Relaxed crystal structures

Ba2Bi2O2Te3 (C2/m), relaxed in r2SCAN+rVV10:
{"group": "C2/m", "cell": {"a": 14.515, "b": 4.378, "c": 9.963, "beta": 121.57}, "sites": [["Ba", "4i", 0.1123, 0, 0.4071], ["Bi", "4i", 0.3136, 0, 0.8602], ["O", "4i", 0.3127, 0, 0.648], ["Te", "2a", 0, 0, 0], ["Te", "4i", 0.3637, 0, 0.2655]]}

BaTeO3 (P21/m), relaxed in r2SCAN+rVV10:
{"group": "P2_1/m", "cell": {"a": 4.609, "b": 5.892, "c": 7.254, "beta": 111.57}, "sites": [["Ba", "2e", 0.3517, 0.25, 0.6898], ["Te", "2e", 0.0767, 0.25, 0.1479], ["O", "2e", 0.4619, 0.25, 0.1148], ["O", "4f", 0.1492, 0.0109, 0.3281]]}

TeO3 (R-3c), relaxed in r2SCAN+rVV10:
{"group": "R-3c", "cell": {"a": 4.904, "c": 13.079}, "sites": [["Te", "6b", 0, 0, 0], ["O", "18e", 0.6408, 0, 0.25]]}

TeO3 (Cmcm), relaxed in r2SCAN+rVV10:
{"group": "Cmcm", "cell": {"a": 2.941, "b": 9.571, "c": 7.225}, "sites": [["Te", "4a", 0, 0, 0], ["O", "4c", 0, 0.0686, 0.25], ["O", "8f", 0.5, 0.1278, 0.9482]]}

TeO2 (P21/c), relaxed in r2SCAN+rVV10:
{"group": "P2_1/c", "cell": {"a": 6.271, "b": 5.338, "c": 5.596, "beta": 101.5}, "sites": [["Te", "4e", 0.2333, 0.0203, 0.6766], ["O", "4e", 0.0549, 0.6411, 0.8424], ["O", "4e", 0.3319, 0.2163, 0.9915]]}

Te3O8 (C2), relaxed in r2SCAN+rVV10:
{"group": "C2", "cell": {"a": 11.647, "b": 4.811, "c": 5.254, "beta": 102.02}, "sites": [["Te", "2a", 0, 0.31, 0], ["Te", "4c", 0.2474, 0.221, 0.7498], ["O", "4c", 0.0988, 0.3791, 0.7219], ["O", "4c", 0.0955, 0.5789, 0.2162], ["O", "4c", 0.1951, 0.0342, 0.4209], ["O", "4c", 0.1921, 0.9096, 0.9247]]}

TeO2 (P42/ncm), relaxed in r2SCAN+rVV10:
{"group": "P4_2/ncm", "origin": 1, "cell": {"a": 4.808, "c": 8.849}, "sites": [["Te", "4e", 0, 0.5, 0.0751], ["O", "8i", 0.1959, 0.6959, 0.9245]]}

TeO2 (P21/c), relaxed in r2SCAN+rVV10:
{"group": "P2_1/c", "cell": {"a": 4.813, "b": 4.813, "c": 8.556, "beta": 99.38}, "sites": [["Te", "4e", 0.7731, 0.3201, 0.8282], ["O", "4e", 0.9221, 0.5173, 0.6703], ["O", "4e", 0.5309, 0.1247, 0.6713]]}
